Relaxed structures: P4/mmm MnIr(112) on P63/mcm Hf5Si3(10-10)

2 cells of MnIr(112) on 1 of Hf5Si3(10-10), with [11-1] along [0001]; the film is strained by +3.4% and +1.7% in the plane and −2.8% along its normal. The learned potential PET-MAD placed the film on the substrate, for up to three pairs of terminations. DFT then relaxed up to 6 Å on each side of the interface, with the rest of the substrate held and the rest of the film rigid, and the same atoms of each slab alone.

The interface (20 Hf, 18 Ir, 18 Mn and 12 Si atoms), relaxed in r2SCAN+rVV10:
68
Lattice="5.4561 0 0 0 7.8458 0 0 0 38.4" pbc="T T F"
Hf 4.095 2.814 7.489
Hf 1.36 5.035 7.488
Hf 0.001 0.001 7.934
Hf 2.728 7.845 7.931
Si 1.369 2.407 8.132
Si 4.093 5.44 8.127
Si 4.09 1.504 9.829
Si 1.364 6.341 9.828
Hf 2.727 3.925 10.117
Hf 5.455 3.923 10.119
Hf 1.363 1.008 10.71
Hf 4.089 6.837 10.709
Hf 4.092 1.981 12.424
Si 1.364 3.064 12.424
Si 4.092 4.782 12.424
Hf 1.364 5.865 12.424
Hf 1.364 0.991 14.14
Hf 4.092 6.855 14.14
Hf 2.724 3.912 14.67
Hf 5.453 3.916 14.679
Si 4.089 1.522 15.109
Si 1.376 6.319 15.1
Si 1.359 2.35 16.547
Si 4.069 5.483 16.494
Hf 0.003 7.827 17.037
Hf 2.73 7.845 17.06
Hf 4.091 3.035 17.509
Hf 1.334 4.844 17.471
Hf 4.064 5.991 19.085
Si 4.131 1.086 19.164
Hf 1.451 2.026 19.241
Si 1.353 6.335 19.528
Ir 2.499 4.19 20.329
Mn 5.25 3.962 20.554
Ir 2.648 0.048 20.688
Mn 5.402 0.052 20.85
Ir 1.084 2.079 21.939
Mn 3.816 2.121 21.889
Ir 1.067 5.906 21.956
Mn 3.849 5.926 22.028
Mn 2.381 4.005 23.237
Mn 2.341 0.073 23.277
Ir 5.063 0.1 23.309
Ir 5.101 3.991 23.26
Mn 0.893 2.045 24.589
Ir 3.618 2.049 24.566
Mn 0.884 5.964 24.575
Ir 3.621 5.962 24.597
Ir 2.149 0.081 25.902
Mn 4.877 0.081 25.902
Ir 2.149 4.004 25.902
Mn 4.877 4.004 25.902
Ir 0.69 2.042 27.181
Mn 3.418 2.042 27.181
Ir 0.69 5.965 27.181
Mn 3.418 5.965 27.181
Mn 1.959 0.081 28.46
Ir 4.687 0.081 28.46
Mn 1.959 4.004 28.46
Ir 4.687 4.004 28.46
Mn 0.5 2.042 29.739
Ir 3.228 2.042 29.739
Mn 0.5 5.965 29.739
Ir 3.228 5.965 29.739
Ir 1.769 0.081 31.018
Mn 4.497 0.081 31.018
Ir 1.769 4.004 31.018
Mn 4.497 4.004 31.018

The strained slab of P4/mmm MnIr(112) alone (18 Ir and 18 Mn atoms), relaxed in r2SCAN+rVV10:
36
Lattice="5.4561 0 0 0 7.8458 0 0 0 24" pbc="T T F"
Mn 0.035 0.019 6.793
Mn 0.035 3.942 6.793
Ir 2.738 0.019 6.958
Ir 2.738 3.942 6.958
Ir 1.321 1.981 8.042
Ir 1.321 5.904 8.042
Mn 4.049 1.981 8.073
Mn 4.049 5.904 8.073
Mn 2.557 0.019 9.412
Ir 5.28 0.019 9.397
Mn 2.557 3.942 9.412
Ir 5.28 3.942 9.397
Mn 1.09 1.981 10.66
Ir 3.828 1.981 10.702
Mn 1.09 5.904 10.66
Ir 3.828 5.904 10.702
Ir 2.358 0.019 12
Mn 5.086 0.019 12
Ir 2.358 3.942 12
Mn 5.086 3.942 12
Ir 0.899 1.981 13.279
Mn 3.627 1.981 13.279
Ir 0.899 5.904 13.279
Mn 3.627 5.904 13.279
Mn 2.168 0.019 14.558
Ir 4.896 0.019 14.558
Mn 2.168 3.942 14.558
Ir 4.896 3.942 14.558
Mn 0.709 1.981 15.837
Ir 3.437 1.981 15.837
Mn 0.709 5.904 15.837
Ir 3.437 5.904 15.837
Ir 1.977 0.019 17.116
Mn 4.705 0.019 17.116
Ir 1.977 3.942 17.116
Mn 4.705 3.942 17.116

The interface (20 Hf, 18 Ir, 18 Mn and 12 Si atoms), relaxed in r2SCAN+rVV10:
68
Lattice="5.4561 0 0 0 7.8458 0 0 0 38.4" pbc="T T F"
Si 4.098 0.87 7.374
Si 1.359 6.978 7.37
Hf 1.365 1.866 7.453
Hf 4.088 5.982 7.451
Hf 4.093 2.942 9.024
Hf 1.364 4.902 9.024
Hf 0 0.001 9.635
Hf 2.728 0.001 9.632
Si 1.368 2.39 10.021
Si 4.094 5.456 10.02
Si 4.092 1.54 11.493
Si 1.366 6.304 11.491
Hf 0 3.922 11.888
Hf 2.728 3.924 11.887
Hf 1.364 0.991 12.432
Hf 4.092 6.855 12.432
Hf 4.092 1.981 14.148
Si 1.364 3.064 14.148
Si 4.092 4.782 14.148
Hf 1.364 5.865 14.148
Hf 1.351 0.951 15.808
Hf 4.084 6.901 15.817
Hf 2.709 3.923 16.384
Hf 5.441 3.903 16.389
Si 1.359 6.34 16.837
Si 4.061 1.514 16.856
Si 4.088 5.538 18.102
Si 1.365 2.284 18.166
Hf 0.005 7.823 18.897
Hf 2.767 7.803 18.967
Hf 1.292 4.738 19.055
Hf 3.969 3.143 19.153
Ir 4.122 5.728 20.474
Mn 1.454 1.895 20.693
Ir 4.279 1.56 20.954
Mn 1.407 6.028 21.059
Ir 2.624 3.83 21.858
Mn 5.379 3.84 21.958
Mn 5.386 7.59 22.123
Ir 2.642 7.786 22.078
Ir 1.103 1.86 23.299
Mn 3.88 5.739 23.299
Mn 3.831 1.911 23.453
Ir 1.167 5.729 23.466
Mn 2.416 3.78 24.64
Ir 5.147 3.81 24.662
Mn 2.395 7.748 24.675
Ir 5.133 7.728 24.685
Mn 0.924 1.845 25.999
Ir 3.652 1.845 25.999
Mn 0.924 5.768 25.999
Ir 3.652 5.768 25.999
Ir 2.193 3.806 27.278
Mn 4.921 3.806 27.278
Ir 2.193 7.729 27.278
Mn 4.921 7.729 27.278
Ir 0.734 1.845 28.557
Mn 3.462 1.845 28.557
Ir 0.734 5.768 28.557
Mn 3.462 5.768 28.557
Mn 2.003 3.806 29.836
Ir 4.731 3.806 29.836
Mn 2.003 7.729 29.836
Ir 4.731 7.729 29.836
Mn 0.544 1.845 31.115
Ir 3.272 1.845 31.115
Mn 0.544 5.768 31.115
Ir 3.272 5.768 31.115

The interface (20 Hf, 18 Ir, 18 Mn and 12 Si atoms), relaxed in r2SCAN+rVV10:
68
Lattice="5.4561 0 0 0 7.8458 0 0 0 38.4" pbc="T T F"
Si 1.361 2.375 7.186
Si 4.09 5.475 7.185
Hf 2.727 0.007 7.555
Hf 5.454 0.001 7.556
Hf 4.091 2.916 8.027
Hf 1.362 4.935 8.02
Si 4.092 0.881 9.807
Si 1.364 6.966 9.805
Hf 1.364 1.959 9.852
Hf 4.09 5.891 9.851
Hf 4.093 2.935 11.537
Hf 1.364 4.912 11.539
Hf 0 0 12.085
Hf 2.728 0 12.085
Si 1.364 2.391 12.474
Si 4.092 5.455 12.474
Si 4.092 1.532 13.962
Si 1.364 6.314 13.962
Hf 0.005 3.919 14.381
Hf 2.732 3.923 14.395
Hf 1.362 0.988 14.921
Hf 4.09 6.855 14.915
Hf 4.1 1.973 16.576
Hf 1.376 5.885 16.559
Si 1.347 3.063 16.69
Si 4.123 4.789 16.683
Hf 1.477 1.067 18.536
Hf 4.262 6.821 18.451
Hf 2.713 3.889 18.997
Si 4.196 1.556 19.097
Si 1.595 6.332 19.057
Hf 5.433 4.047 19.16
Ir 0.335 1.936 20.838
Ir 0.195 6.159 20.893
Mn 3.036 6.071 21.009
Mn 2.99 1.967 21.088
Ir 4.25 4.045 22.042
Mn 1.526 4.023 22.114
Mn 1.57 0.104 22.257
Ir 4.28 0.119 22.278
Mn 0.058 2.106 23.524
Mn 0.049 5.962 23.549
Ir 2.779 5.976 23.539
Ir 2.786 2.093 23.567
Ir 1.326 0.111 24.839
Mn 4.047 0.108 24.821
Ir 1.343 4.034 24.817
Mn 4.067 4.035 24.793
Mn 2.586 2.07 26.152
Ir 5.314 2.07 26.152
Mn 2.586 5.993 26.152
Ir 5.314 5.993 26.152
Mn 1.127 0.108 27.431
Ir 3.855 0.108 27.431
Mn 1.127 4.031 27.431
Ir 3.855 4.031 27.431
Ir 2.396 2.07 28.71
Mn 5.124 2.07 28.71
Ir 2.396 5.993 28.71
Mn 5.124 5.993 28.71
Ir 0.937 0.108 29.989
Mn 3.665 0.108 29.989
Ir 0.937 4.031 29.989
Mn 3.665 4.031 29.989
Mn 2.206 2.07 31.268
Ir 4.934 2.07 31.268
Mn 2.206 5.993 31.268
Ir 4.934 5.993 31.268
